Relaxed structures from a DFT study of the gas-phase ligand exchange Rh(acac)(cod) + BH3 → RhH(cod) + BH2OC(CH3)(CHC(CH3)(O)); acac: acetylacetonate, cod: 1,5-cyclooctadiene

They can include metastable forms and fragments. Learned potentials proposed many of the starting structures.

The products' complex (1 B, 13 C, 22 H, 2 O and 1 Rh atoms, singlet), relaxed in ωB97X-D3(BJ):
39
pbc="F F F"
Rh 0.525 0.372 0.271
C 1.117 -1.367 2.82
H 2.207 -1.221 2.806
H 0.868 -2.27 2.244
H 0.806 -1.523 3.867
C 0.433 -0.148 2.262
O 0.746 1.01 2.976
C -0.976 -0.219 1.85
H -1.464 -1.171 1.636
C -1.727 0.946 1.753
C -3.175 0.963 1.374
H -3.546 -0.041 1.129
H -3.758 1.373 2.213
H -3.325 1.635 0.514
O -1.222 2.127 2.055
C 1.587 -1.294 -0.694
H 2.228 -1.768 0.055
C 0.224 -1.583 -0.643
H -0.095 -2.242 0.17
C -0.726 -1.512 -1.834
H -0.171 -1.751 -2.753
H -1.475 -2.312 -1.728
C -1.459 -0.165 -1.977
H -1.811 -0.038 -3.018
H -2.365 -0.183 -1.352
C -0.635 1.036 -1.552
H -1.205 1.907 -1.208
C 0.709 1.219 -1.826
H 1.117 2.22 -1.657
C 1.544 0.298 -2.704
H 2.268 0.91 -3.262
H 0.896 -0.158 -3.467
C 2.311 -0.787 -1.926
H 2.539 -1.643 -2.59
H 3.28 -0.382 -1.6
B 0.271 2.101 2.173
H 2.068 0.523 0.38
H 0.666 1.951 0.84
H 0.727 3.187 2.403

The reactants' complex (1 B, 13 C, 22 H, 2 O and 1 Rh atoms, singlet), relaxed in ωB97X-D3(BJ):
39
pbc="F F F"
Rh 0.262 -0.157 0.414
C 1.725 -0.012 -3.686
H 1.128 0.611 -4.369
H 1.945 -0.961 -4.201
H 2.663 0.496 -3.428
C 0.925 -0.296 -2.444
O 1.449 -0.081 -1.339
C -0.453 -0.759 -2.627
H -0.658 -1.023 -3.67
C -1.041 -1.723 -1.695
C -2.014 -2.72 -2.262
H -2.516 -3.267 -1.454
H -2.753 -2.192 -2.882
H -1.474 -3.427 -2.913
O -0.824 -1.738 -0.472
C 1.802 0.758 1.509
H 2.72 0.57 0.941
C 0.924 1.728 0.991
H 1.23 2.23 0.065
C -0.165 2.439 1.77
H 0.265 3.247 2.391
H -0.821 2.927 1.032
C -1.004 1.472 2.624
H -0.587 1.379 3.639
H -2.017 1.883 2.752
C -1.101 0.094 1.981
H -2.082 -0.173 1.572
C -0.221 -0.968 2.268
H -0.591 -1.981 2.065
C 0.958 -0.901 3.219
H 1.565 -1.804 3.053
H 0.613 -0.946 4.269
C 1.828 0.342 2.975
H 2.866 0.133 3.274
H 1.498 1.184 3.603
B -1.382 0.699 -2.3
H -0.97 1.557 -3.059
H -2.553 0.42 -2.483
H -1.141 0.96 -1.123

An intermediate (1 B, 13 C, 22 H, 2 O and 1 Rh atoms, singlet), relaxed in ωB97X-D3(BJ):
39
pbc="F F F"
Rh 0.053 -0.483 -0.047
C 2.465 4.195 1.307
H 3.424 4.214 0.768
H 1.957 5.159 1.186
H 2.696 4.029 2.371
C 1.647 3.028 0.8
O 2.294 1.923 0.953
C 0.399 3.305 0.256
H 0.17 4.372 0.283
C -0.623 2.568 -0.43
C -1.729 3.432 -1.012
H -1.311 4.123 -1.761
H -2.491 2.797 -1.482
H -2.189 4.044 -0.221
O -0.747 1.344 -0.64
C -1.897 -1.193 -0.133
H -2.554 -0.317 -0.061
C -1.263 -1.402 -1.386
H -1.48 -0.669 -2.171
C -0.796 -2.771 -1.869
H -0.927 -2.841 -2.959
H -1.435 -3.558 -1.44
C 0.681 -3.007 -1.515
H 0.918 -4.086 -1.46
H 1.313 -2.593 -2.316
C 1.091 -2.322 -0.226
H 2.157 -2.09 -0.148
C 0.364 -2.332 0.97
H 0.921 -2.082 1.878
C -0.922 -3.123 1.176
H -0.948 -3.498 2.21
H -0.905 -4.016 0.533
C -2.169 -2.27 0.899
H -3.024 -2.904 0.596
H -2.473 -1.765 1.829
B 1.909 0.486 0.839
H 2.795 -0.18 1.32
H 1.792 0.183 -0.39
H 0.839 0.298 1.494

An intermediate (1 B, 13 C, 22 H, 2 O and 1 Rh atoms, singlet), relaxed in ωB97X-D3(BJ):
39
pbc="F F F"
Rh -0.485 0.669 0.172
C 0.657 0.757 -4.066
H 1.318 0.078 -4.623
H 1.145 1.729 -3.912
H -0.25 0.916 -4.672
C 0.23 0.171 -2.74
O 0.036 0.986 -1.811
C 0.14 -1.257 -2.642
H 0.691 -1.81 -3.405
C -0.486 -2.026 -1.681
C -0.179 -3.496 -1.569
H -1.103 -4.078 -1.709
H 0.58 -3.822 -2.292
H 0.183 -3.701 -0.549
O -1.376 -1.642 -0.811
C 1.53 0.527 0.823
H 2.076 0.101 -0.028
C 1.151 1.874 0.721
H 1.434 2.4 -0.198
C 0.773 2.771 1.882
H 1.678 3.119 2.413
H 0.299 3.67 1.458
C -0.21 2.095 2.851
H 0.328 1.565 3.652
H -0.814 2.864 3.356
C -1.139 1.125 2.13
H -2.183 1.445 2.05
C -0.889 -0.252 2
H -1.757 -0.899 1.829
C 0.351 -0.978 2.481
H 0.36 -1.96 1.982
H 0.287 -1.183 3.566
C 1.651 -0.229 2.138
H 2.48 -0.95 2.067
H 1.929 0.467 2.943
B -2.389 -0.525 -0.974
H -3.419 -0.895 -0.456
H -2.155 0.537 -0.254
H -2.473 -0.163 -2.124
